Relaxed structures: R-3m KErS2(0001) on P63/mmc MoSe2(0001)

6 cells of KErS2(0001) on 8 of MoSe2(0001), with [1-100] along [11-20]; the film is strained by −4.0% and −4.0% in the plane and +2.9% along its normal. The learned potential PET-MAD placed the film on the substrate, for up to three pairs of terminations. DFT then relaxed up to 6 Å on each side of the interface, with the rest of the substrate held and the rest of the film rigid, and the same atoms of each slab alone.

The interface (18 Er, 18 K, 32 Mo, 36 S and 64 Se atoms), relaxed in r2SCAN+rVV10:
168
Lattice="6.6199 0 0 0 11.466 0 0 0 61.44" pbc="T T F"
Se 1.66 0.955 6.764
Se 4.97 0.955 6.764
Se 0.005 3.822 6.764
Se 3.315 3.822 6.764
Se 1.66 6.688 6.764
Se 4.97 6.688 6.764
Se 0.005 9.555 6.764
Se 3.315 9.555 6.764
Mo 0.003 1.91 8.419
Mo 3.313 1.91 8.419
Mo 1.658 4.777 8.419
Mo 4.968 4.777 8.419
Mo 0.003 7.643 8.419
Mo 3.313 7.643 8.419
Mo 1.658 10.51 8.419
Mo 4.968 10.51 8.419
Se 1.657 0.954 10.068
Se 4.967 0.954 10.068
Se 0.002 3.82 10.068
Se 3.312 3.82 10.068
Se 1.657 6.687 10.068
Se 4.967 6.687 10.068
Se 0.002 9.553 10.068
Se 3.312 9.553 10.068
Se 0 1.911 13.353
Se 3.31 1.911 13.353
Se 1.655 4.777 13.353
Se 4.965 4.777 13.353
Se 0 7.644 13.353
Se 3.31 7.644 13.353
Se 1.655 10.51 13.353
Se 4.965 10.51 13.353
Mo 1.655 0.956 15.012
Mo 4.965 0.956 15.012
Mo 0 3.822 15.012
Mo 3.31 3.822 15.012
Mo 1.655 6.688 15.012
Mo 4.965 6.688 15.012
Mo 0 9.555 15.012
Mo 3.31 9.555 15.012
Se 0 1.911 16.671
Se 3.31 1.911 16.671
Se 1.655 4.777 16.671
Se 4.965 4.777 16.671
Se 0 7.644 16.671
Se 3.31 7.644 16.671
Se 1.655 10.51 16.671
Se 4.965 10.51 16.671
Se 1.655 0.956 19.916
Se 4.965 0.956 19.916
Se 0 3.822 19.916
Se 3.31 3.822 19.916
Se 1.655 6.688 19.916
Se 4.965 6.688 19.916
Se 0 9.555 19.916
Se 3.31 9.555 19.916
Mo 0 1.911 21.575
Mo 3.31 1.911 21.575
Mo 1.655 4.777 21.575
Mo 4.965 4.777 21.575
Mo 0 7.644 21.575
Mo 3.31 7.644 21.575
Mo 1.655 10.51 21.575
Mo 4.965 10.51 21.575
Se 1.655 0.956 23.234
Se 4.965 0.956 23.234
Se 0 3.822 23.234
Se 3.31 3.822 23.234
Se 1.655 6.688 23.234
Se 4.965 6.688 23.234
Se 0 9.555 23.234
Se 3.31 9.555 23.234
Se 0.004 1.907 26.436
Se 3.323 1.908 26.433
Se 1.67 4.782 26.441
Se 4.976 4.789 26.434
Se 4.977 10.501 26.449
Se 0.01 7.646 26.458
Se 3.324 7.646 26.454
Se 1.667 10.505 26.456
Mo 4.968 0.946 28.1
Mo 1.668 0.966 28.094
Mo 0 3.825 28.088
Mo 3.336 3.816 28.092
Mo 1.67 6.694 28.108
Mo 4.973 6.684 28.116
Mo 0.006 9.556 28.116
Mo 3.329 9.552 28.116
Se 6.618 1.917 29.734
Se 1.673 4.758 29.726
Se 1.671 10.529 29.749
Se 3.323 1.914 29.754
Se 4.978 4.771 29.762
Se 0.012 7.638 29.77
Se 3.32 7.641 29.775
Se 4.977 10.515 29.773
K 1.3 1.71 32.807
K 1.169 9.327 32.825
K 1.155 5.581 32.851
S 5.624 1.718 34.786
S 2.319 3.64 34.81
S 5.597 5.546 34.828
S 2.313 7.451 34.827
S 5.604 9.354 34.818
S 2.323 11.258 34.803
Er 3.433 1.716 36.304
Er 0.088 3.626 36.319
Er 3.42 5.54 36.335
Er 0.084 7.451 36.34
Er 3.425 9.361 36.328
Er 0.091 11.274 36.312
S 1.217 1.715 37.858
S 4.511 3.62 37.872
S 1.205 5.535 37.877
S 4.506 7.452 37.887
S 1.208 9.368 37.873
S 4.514 11.278 37.868
K 5.618 1.717 40.063
K 2.308 3.628 40.063
K 5.618 5.539 40.063
K 2.308 7.45 40.063
K 5.618 9.361 40.063
K 2.308 11.272 40.063
S 3.411 1.718 42.268
S 0.101 3.629 42.268
S 3.411 5.54 42.268
S 0.101 7.451 42.268
S 3.411 9.362 42.268
S 0.101 11.273 42.268
Er 1.205 1.718 43.803
Er 4.516 3.629 43.803
Er 1.205 5.54 43.803
Er 4.516 7.451 43.803
Er 1.205 9.362 43.803
Er 4.516 11.273 43.803
S 5.618 1.718 45.339
S 2.308 3.629 45.339
S 5.618 5.54 45.339
S 2.308 7.451 45.339
S 5.618 9.362 45.339
S 2.308 11.273 45.339
K 3.411 1.717 47.542
K 0.101 3.628 47.542
K 3.411 5.539 47.542
K 0.101 7.45 47.542
K 3.411 9.361 47.542
K 0.101 11.272 47.542
S 1.197 1.718 49.715
S 4.521 3.629 49.705
S 1.197 5.54 49.715
S 4.521 7.451 49.705
S 1.197 9.363 49.715
S 4.521 11.273 49.705
Er 5.603 1.713 51.284
Er 2.321 3.626 51.278
Er 5.603 5.535 51.284
Er 2.321 7.448 51.278
Er 5.603 9.357 51.284
Er 2.321 11.27 51.278
S 3.427 1.718 52.837
S 0.086 3.628 52.848
S 3.427 5.54 52.837
S 0.086 7.45 52.848
S 3.427 9.362 52.837
S 0.086 11.272 52.848
K 1.221 1.715 54.753
K 1.221 5.537 54.753
K 1.221 9.359 54.753

The strained slab of R-3m KErS2(0001) alone (18 Er, 18 K and 36 S atoms), relaxed in r2SCAN+rVV10:
72
Lattice="6.6199 0 0 0 11.466 0 0 0 35.84" pbc="T T F"
K 1.202 1.719 7.045
K 1.202 5.541 7.045
K 1.202 9.363 7.045
S 5.606 1.719 8.916
S 2.331 3.63 8.917
S 5.606 5.541 8.916
S 2.331 7.452 8.917
S 5.606 9.363 8.916
S 2.331 11.274 8.917
Er 0.09 3.63 10.448
Er 0.09 7.452 10.448
Er 0.09 11.274 10.448
Er 3.434 1.719 10.452
Er 3.434 5.541 10.452
Er 3.434 9.363 10.452
S 1.215 1.719 11.976
S 4.515 3.63 11.986
S 1.215 5.541 11.976
S 4.515 7.452 11.986
S 1.215 9.363 11.976
S 4.515 11.274 11.986
K 5.624 1.719 14.181
K 2.314 3.63 14.181
K 5.624 5.541 14.181
K 2.314 7.452 14.181
K 5.624 9.363 14.181
K 2.314 11.274 14.181
S 3.417 1.72 16.385
S 0.107 3.631 16.385
S 3.417 5.542 16.385
S 0.107 7.453 16.385
S 3.417 9.364 16.385
S 0.107 11.275 16.385
Er 1.211 1.72 17.921
Er 4.521 3.63 17.921
Er 1.211 5.541 17.921
Er 4.521 7.453 17.921
Er 1.211 9.364 17.921
Er 4.521 11.275 17.921
S 5.624 1.72 19.456
S 2.314 3.631 19.456
S 5.624 5.542 19.456
S 2.314 7.453 19.456
S 5.624 9.364 19.456
S 2.314 11.275 19.456
K 3.417 1.719 21.659
K 0.107 3.63 21.659
K 3.417 5.541 21.659
K 0.107 7.452 21.659
K 3.417 9.363 21.659
K 0.107 11.274 21.659
S 1.203 1.72 23.832
S 4.527 3.631 23.822
S 1.203 5.542 23.832
S 4.527 7.453 23.822
S 1.203 9.364 23.832
S 4.527 11.275 23.822
Er 5.609 1.715 25.401
Er 2.327 3.628 25.395
Er 5.609 5.537 25.401
Er 2.327 7.45 25.395
Er 5.609 9.359 25.401
Er 2.327 11.272 25.395
S 3.433 1.72 26.955
S 0.092 3.63 26.965
S 3.433 5.542 26.955
S 0.092 7.452 26.965
S 3.433 9.364 26.955
S 0.092 11.274 26.965
K 1.227 1.717 28.871
K 1.227 5.539 28.871
K 1.227 9.361 28.871
